Relaxed structures: LaPt2Ag3

One point defect at a time was put into LaPt2Ag3: La vacancy; Ag-on-Pt antisite. The perfect cell has 36 atoms. Its lattice was held, and the atoms relaxed.

A neutral La vacancy in LaPt2Ag3 (P6/mmm), 36-atom cell, relaxed in r2SCAN:
{"group": "P6/mmm", "cell": {"a": 9.446, "c": 9.274}, "sites": [["Ag", "6i", 0, 0.5, 0.2575], ["Ag", "12o", 0.1663, 0.3327, 0.244], ["La", "1b", 0, 0, 0.5], ["La", "2c", "1/3", "2/3", 0], ["La", "2d", "1/3", "2/3", 0.5], ["Pt", "6j", 0, 0.3473, 0], ["Pt", "6k", 0, 0.3269, 0.5]]}

A neutral La vacancy in LaPt2Ag3 (P6/mmm), 36-atom cell, relaxed in PBEsol:
{"group": "P6/mmm", "cell": {"a": 9.358, "c": 9.161}, "sites": [["Ag", "6i", 0, 0.5, 0.2569], ["Ag", "12o", 0.1666, 0.3333, 0.2446], ["La", "1b", 0, 0, 0.5], ["La", "2c", "1/3", "2/3", 0], ["La", "2d", "1/3", "2/3", 0.5], ["Pt", "6j", 0, 0.3456, 0], ["Pt", "6k", 0, 0.3271, 0.5]]}

A neutral Ag-on-Pt antisite in LaPt2Ag3 (P6/mmm), 36-atom cell, relaxed in r2SCAN:
{"group": "P-62m", "cell": {"a": 9.446, "c": 9.274}, "sites": [["Ag", "1a", 0, 0, 0], ["Ag", "6i", 0, 0.8338, 0.2535], ["Ag", "12l", 0.1674, 0.6688, 0.2493], ["La", "3f", 0, 0.3502, 0], ["La", "3g", 0, 0.3326, 0.5], ["Pt", "1b", 0, 0, 0.5], ["Pt", "2c", "1/3", "2/3", 0], ["Pt", "2d", "1/3", "2/3", 0.5], ["Pt", "3f", 0, 0.68, 0], ["Pt", "3g", 0, 0.6601, 0.5]]}

A neutral Ag-on-Pt antisite in LaPt2Ag3 (P6/mmm), 36-atom cell, relaxed in PBEsol:
{"group": "P-62m", "cell": {"a": 9.358, "c": 9.161}, "sites": [["Ag", "1a", 0, 0, 0], ["Ag", "6i", 0, 0.8337, 0.2529], ["Ag", "12l", 0.1673, 0.6685, 0.2494], ["La", "3f", 0, 0.3481, 0], ["La", "3g", 0, 0.3328, 0.5], ["Pt", "1b", 0, 0, 0.5], ["Pt", "2c", "1/3", "2/3", 0], ["Pt", "2d", "1/3", "2/3", 0.5], ["Pt", "3f", 0, 0.6772, 0], ["Pt", "3g", 0, 0.6618, 0.5]]}
